Relaxed structures: P212121 KAs(001) on P4/ncc Sr3SiO5(101)

2 cells of KAs(001) on 1 of Sr3SiO5(101), with [010] along [010]; the film is strained by +4.1% and +0.0% in the plane and −1.1% along its normal. The learned potential PET-MAD placed the film on the substrate, for up to three pairs of terminations. DFT then relaxed up to 6 Å on each side of the interface, with the rest of the substrate held and the rest of the film rigid, and the same atoms of each slab alone.

The interface (32 As, 32 K, 70 O, 14 Si and 42 Sr atoms), relaxed in r2SCAN+rVV10:
190
Lattice="6.9025 0 0 0 12.8065 0 0 0 56" pbc="T T F"
O 0.039 10.204 6.714
O 4.913 7.38 6.798
O 1.435 1.945 6.906
Sr 4.877 10.963 7.198
Sr 1.24 4.508 7.445
O 6.032 0.419 7.491
O 2.392 6.673 7.459
Sr 0.262 8.153 7.568
O 6.032 3.084 7.706
Si 3.61 7.797 7.671
O 3.035 9.324 7.68
Si 0.074 1.722 7.778
Sr 3.732 1.694 7.915
Sr 1.332 11.625 7.873
Sr 4.837 5.219 8.179
O 3.433 12.399 8.881
O 2.819 3.827 9.125
O 0.006 5.536 9.236
O 4.115 7.47 9.214
O 0.599 1.483 9.325
O 5.654 10.284 9.515
Sr 2.15 6.468 10.24
O 0.731 8.526 10.182
Sr 5.641 12.787 10.235
Sr 3.366 9.832 10.397
O 4.463 2.217 10.454
O 0.984 11.162 10.528
Si 3.455 3.498 10.612
Si 6.835 9.906 10.566
Sr 6.849 3.432 10.711
Sr 2.138 0.495 10.975
O 4.251 4.858 11.015
Sr 5.6 7.003 11.014
O 2.375 3.058 11.759
O 3.451 7.875 11.914
O 6.178 9.651 12.055
O 4.176 12.027 12.077
O 0 0.997 12.218
O 1.076 5.813 12.373
Sr 4.731 1.924 13.144
O 6.178 3.948 13.149
Sr 1.28 8.327 13.144
O 2.375 10.541 13.445
Si 0 5.366 13.52
Sr 3.451 5.429 13.479
Si 3.451 11.769 13.52
O 5.826 6.595 13.594
Sr 0 11.706 13.56
O 2.726 0.381 13.89
Sr 1.28 2.405 13.895
Sr 4.731 8.808 13.895
O 4.527 11.322 14.666
O 3.451 3.332 14.821
O 0.725 5.108 14.962
O 2.726 7.484 14.984
O 0 9.26 15.125
O 5.826 1.27 15.28
Sr 5.623 3.784 16.051
Sr 2.172 10.187 16.051
O 0.725 12.211 16.056
Si 0 0.823 16.427
Sr 3.451 0.886 16.386
O 4.527 5.997 16.352
Si 3.451 7.226 16.427
O 1.076 2.051 16.501
Sr 0 7.163 16.467
Sr 2.172 4.265 16.802
O 4.176 8.644 16.797
Sr 5.623 10.668 16.802
O 2.375 6.779 17.573
O 3.451 11.595 17.728
O 6.178 0.565 17.869
O 4.176 2.941 17.891
O 0 4.717 18.032
O 1.076 9.534 18.187
Sr 4.731 5.644 18.958
O 6.178 7.668 18.963
Sr 1.28 12.048 18.958
O 2.375 1.454 19.259
Si 3.451 2.683 19.334
Si 0 9.086 19.334
Sr 3.451 9.15 19.293
Sr 0 2.62 19.374
O 5.826 10.315 19.408
O 2.726 4.101 19.704
Sr 1.28 6.125 19.709
Sr 4.731 12.528 19.709
O 4.527 2.236 20.48
O 3.451 7.052 20.635
O 0.008 0.239 20.829
O 0.725 8.828 20.776
O 2.726 11.204 20.798
O 5.771 4.937 21.275
Sr 2.197 1.126 21.809
O 0.825 3.198 21.846
Sr 5.61 7.48 21.893
Sr 3.355 4.584 22.197
O 4.513 9.697 22.192
Sr 0.033 10.988 22.244
Si 3.471 10.956 22.225
Si 0.037 4.533 22.345
O 1.035 5.825 22.42
O 4.263 12.358 22.52
Sr 5.653 1.616 22.601
Sr 2.166 8.039 22.66
O 2.401 10.613 23.41
O 4.052 6.549 23.529
O 0.793 0.578 23.595
O 3.439 2.418 23.768
O 6.392 4.165 23.862
O 6.899 8.383 23.997
Sr 4.808 9.38 24.739
O 6.296 11.377 24.682
Si 0.096 0.01 24.953
Sr 1.385 2.785 24.965
Sr 3.584 12.602 24.999
Si 3.542 6.344 25.071
O 2.616 4.978 25.2
Sr 0.297 6.343 25.189
O 5.853 1.166 25.298
O 2.635 7.668 25.382
Sr 4.764 3.524 25.565
Sr 1.382 9.933 25.742
O 4.841 6.172 26.029
O 1.29 12.752 26.043
O 3.571 10.632 26.296
K 4.238 8.242 27.674
K 6.329 0.511 27.796
As 6.69 3.831 28.209
K 2.669 5.408 28.506
K 2.709 11.788 28.529
As 6.673 10.101 28.668
As 1.592 2.373 29.127
As 1.502 8.501 29.298
As 5.835 5.462 29.928
As 6.059 11.806 30.399
K 4.668 2.301 30.618
As 0.918 0.674 30.928
As 0.726 6.814 30.936
K 4.812 8.662 30.932
K 0.898 3.77 32.069
K 1.166 10.055 32.088
K 4.196 5.859 32.974
K 4.196 12.263 32.974
As 3.998 2.669 34.126
As 3.998 9.072 34.126
K 1.085 0.952 34.501
K 1.085 7.356 34.501
As 2.285 4.201 35.076
As 2.285 10.604 35.076
As 4.818 0.984 35.783
As 4.818 7.387 35.783
K 6.02 4.152 36.358
K 6.02 10.556 36.358
As 3.105 5.886 36.74
As 3.105 12.289 36.74
K 2.895 2.656 37.887
K 2.895 9.059 37.887
K 6.339 0.502 38.687
K 6.339 6.905 38.687
As 6.547 3.697 39.835
As 6.547 10.101 39.835
K 2.561 5.414 40.214
K 2.561 11.817 40.214
As 1.351 2.159 40.788
As 1.351 8.563 40.788
As 5.717 5.374 41.504
As 5.717 11.778 41.504
K 4.531 2.216 42.074
K 4.531 8.619 42.074
As 0.529 0.481 42.453
As 0.529 6.884 42.453
K 0.758 3.705 43.599
K 0.758 10.108 43.599
K 4.184 5.864 44.404
K 4.184 12.267 44.404
As 3.983 2.659 45.539
As 3.983 9.062 45.539
K 1.099 0.95 45.986
K 1.099 7.353 45.986
As 2.281 4.203 46.488
As 2.281 10.607 46.488
As 4.844 1.028 47.224
As 4.844 7.431 47.224
K 6.002 4.308 47.662
K 6.002 10.712 47.662
As 3.146 5.833 48.148
As 3.146 12.236 48.148
K 2.881 2.575 49.23
K 2.881 8.978 49.23

The strained slab of P212121 KAs(001) alone (32 As and 32 K atoms), relaxed in r2SCAN+rVV10:
64
Lattice="6.9025 0 0 0 12.8065 0 0 0 35.84" pbc="T T F"
K 6.254 0.627 7.004
K 6.256 7.03 7.004
As 6.548 3.762 8.054
As 6.549 10.166 8.055
K 2.515 5.285 8.56
K 2.516 11.689 8.559
As 1.357 2.166 8.965
As 1.357 8.57 8.965
As 5.689 5.392 9.723
As 5.69 11.796 9.724
K 4.504 2.237 10.257
K 4.505 8.641 10.257
As 0.508 0.536 10.661
As 0.507 6.939 10.661
K 0.689 3.723 11.813
K 0.692 10.127 11.813
K 4.14 5.874 12.613
K 4.14 12.277 12.613
As 3.942 2.684 13.764
As 3.942 9.087 13.764
K 1.03 0.967 14.139
K 1.03 7.37 14.139
As 2.23 4.215 14.714
As 2.23 10.619 14.714
As 4.763 0.999 15.421
As 4.763 7.402 15.421
K 5.965 4.167 15.996
K 5.965 10.57 15.996
As 3.049 5.901 16.378
As 3.049 12.304 16.378
K 2.84 2.671 17.525
K 2.84 9.074 17.525
K 6.284 0.516 18.325
K 6.284 6.92 18.325
As 6.491 3.712 19.473
As 6.491 10.115 19.473
K 2.505 5.428 19.852
K 2.505 11.831 19.852
As 1.295 2.174 20.426
As 1.295 8.577 20.426
As 5.661 5.389 21.142
As 5.661 11.792 21.142
K 4.476 2.23 21.712
K 4.476 8.634 21.712
As 0.473 0.496 22.091
As 0.473 6.899 22.091
K 0.703 3.72 23.237
K 0.703 10.123 23.237
K 4.129 5.879 24.043
K 4.129 12.282 24.043
As 3.928 2.674 25.177
As 3.928 9.077 25.177
K 1.044 0.964 25.624
K 1.044 7.368 25.624
As 2.226 4.218 26.126
As 2.226 10.621 26.126
As 4.789 1.043 26.863
As 4.789 7.446 26.863
K 5.947 4.323 27.3
K 5.947 10.726 27.3
As 3.09 5.847 27.787
As 3.09 12.251 27.787
K 2.825 2.589 28.868
K 2.825 8.992 28.868

The interface (32 As, 32 K, 70 O, 14 Si and 42 Sr atoms), relaxed in r2SCAN+rVV10:
190
Lattice="6.9025 0 0 0 12.8065 0 0 0 56" pbc="T T F"
O 3.534 3.871 6.658
O 4.79 8.494 6.898
O 1.488 1.2 7.03
Sr 1.462 4.569 7.184
O 2.409 6.963 7.489
Sr 4.686 11.008 7.531
O 5.939 0.323 7.65
Sr 3.76 1.854 7.728
Si 3.482 8.158 7.821
Si 0.165 1.524 7.893
O 6.424 3.02 7.875
O 2.616 9.567 8.028
Sr 4.738 5.146 8.065
Sr 0.108 8.036 8.088
Sr 1.379 11.719 8.298
O 6.867 5.875 9.13
O 3.454 12.253 9.135
O 4.155 7.676 9.254
O 2.54 3.96 9.383
O 5.985 10.261 9.45
O 0.629 1.247 9.464
Sr 2.205 6.45 10.316
Sr 5.593 0.062 10.369
O 4.439 2.294 10.448
O 0.827 8.516 10.454
Sr 0.039 3.459 10.582
Si 3.406 3.544 10.701
Si 0.044 9.915 10.746
Sr 3.406 9.89 10.681
O 1.066 11.172 10.831
O 4.243 4.891 11.103
Sr 5.581 6.952 11.108
Sr 2.171 0.564 11.161
O 2.375 3.058 11.873
O 3.451 7.875 12.028
O 6.178 9.651 12.169
O 4.176 12.027 12.19
O 0 0.997 12.332
O 1.076 5.813 12.486
Sr 4.731 1.924 13.258
O 6.178 3.948 13.263
Sr 1.28 8.327 13.258
Si 0 5.366 13.633
Sr 3.451 5.429 13.593
O 2.375 10.541 13.559
Si 3.451 11.769 13.633
O 5.826 6.595 13.707
Sr 0 11.706 13.674
O 2.726 0.381 14.003
Sr 1.28 2.405 14.009
Sr 4.731 8.808 14.009
O 4.527 11.322 14.78
O 3.451 3.332 14.935
O 0.725 5.108 15.076
O 2.726 7.484 15.098
O 0 9.26 15.239
O 5.826 1.27 15.393
Sr 5.623 3.784 16.164
Sr 2.172 10.187 16.164
O 0.725 12.211 16.17
Si 0 0.823 16.54
Sr 3.451 0.886 16.5
O 4.527 5.997 16.466
Si 3.451 7.226 16.54
O 1.076 2.051 16.614
Sr 0 7.163 16.581
Sr 2.172 4.265 16.916
O 4.176 8.644 16.91
Sr 5.623 10.668 16.916
O 2.375 6.779 17.687
O 3.451 11.595 17.842
O 6.178 0.565 17.983
O 4.176 2.941 18.005
O 0 4.717 18.146
O 1.076 9.534 18.301
Sr 4.731 5.644 19.072
O 6.178 7.668 19.077
Sr 1.28 12.048 19.072
O 2.375 1.454 19.373
Si 3.451 2.683 19.447
Si 0 9.086 19.447
Sr 3.451 9.15 19.407
Sr 0 2.62 19.488
O 5.826 10.315 19.522
O 2.726 4.101 19.817
Sr 1.28 6.125 19.823
Sr 4.731 12.528 19.823
O 4.527 2.236 20.594
O 3.451 7.052 20.749
O 6.9 0.215 20.944
O 0.725 8.828 20.89
O 2.726 11.204 20.912
O 5.912 4.947 21.078
Sr 2.151 1.042 21.948
Sr 5.646 7.522 21.895
O 0.861 3.17 22.018
Si 6.885 4.52 22.307
Sr 3.502 4.594 22.345
O 4.493 9.661 22.296
Si 3.481 10.932 22.356
Sr 6.829 10.989 22.417
O 0.97 5.809 22.535
O 4.302 12.311 22.643
Sr 2.167 8.031 22.715
Sr 5.615 1.599 22.758
O 4.157 6.765 23.531
O 5.998 4.154 23.626
O 2.476 10.6 23.623
O 0.676 0.36 23.739
O 3.424 2.091 23.948
O 6.878 8.513 24.059
Sr 1.288 2.958 24.75
O 2.791 4.938 24.842
Si 3.577 6.35 24.993
Sr 4.825 9.13 24.962
O 6.115 11.297 25.013
Sr 0.237 6.136 25.114
Sr 3.605 12.766 25.131
Si 0.034 12.724 25.182
O 2.536 7.597 25.349
O 5.893 1.117 25.556
Sr 1.267 9.852 25.691
Sr 4.848 3.513 25.912
O 4.82 6.304 26.02
O 1.275 12.497 26.205
O 0.153 4.114 26.44
K 0.914 1.897 27.796
K 3.076 7.003 27.857
As 3.385 10.336 28.201
K 6.195 11.995 28.554
K 6.35 5.385 28.671
As 3.334 3.825 28.821
As 5.236 8.904 29.096
As 5.09 2.253 29.463
As 2.535 11.971 29.959
As 2.766 5.585 30.506
K 1.373 8.836 30.666
As 4.57 7.231 30.949
As 4.295 0.513 31.03
K 1.475 2.372 31.045
K 4.538 10.288 32.116
K 4.689 3.782 32.235
K 0.889 5.982 33.066
K 0.889 12.386 33.066
As 0.69 2.792 34.217
As 0.69 9.195 34.217
K 4.681 1.075 34.593
K 4.681 7.479 34.593
As 5.881 4.324 35.167
As 5.881 10.727 35.167
As 1.511 1.107 35.874
As 1.511 7.51 35.874
K 2.713 4.275 36.449
K 2.713 10.679 36.449
As 6.7 6.009 36.831
As 6.7 12.412 36.831
K 6.491 2.779 37.978
K 6.491 9.182 37.978
K 3.032 0.625 38.778
K 3.032 7.028 38.778
As 3.24 3.82 39.926
As 3.24 10.224 39.926
K 6.156 5.536 40.305
K 6.156 11.94 40.305
As 4.946 2.282 40.879
As 4.946 8.686 40.879
As 2.41 5.497 41.595
As 2.41 11.901 41.595
K 1.224 2.339 42.165
K 1.224 8.742 42.165
As 4.124 0.604 42.544
As 4.124 7.007 42.544
K 4.354 3.828 43.69
K 4.354 10.231 43.69
K 0.877 5.987 44.496
K 0.877 12.39 44.496
As 0.676 2.782 45.63
As 0.676 9.185 45.63
K 4.695 1.073 46.077
K 4.695 7.476 46.077
As 5.877 4.326 46.579
As 5.877 10.73 46.579
As 1.537 1.151 47.316
As 1.537 7.554 47.316
K 2.695 4.431 47.753
K 2.695 10.835 47.753
As 6.741 5.956 48.239
As 6.741 12.359 48.239
K 6.476 2.698 49.321
K 6.476 9.101 49.321
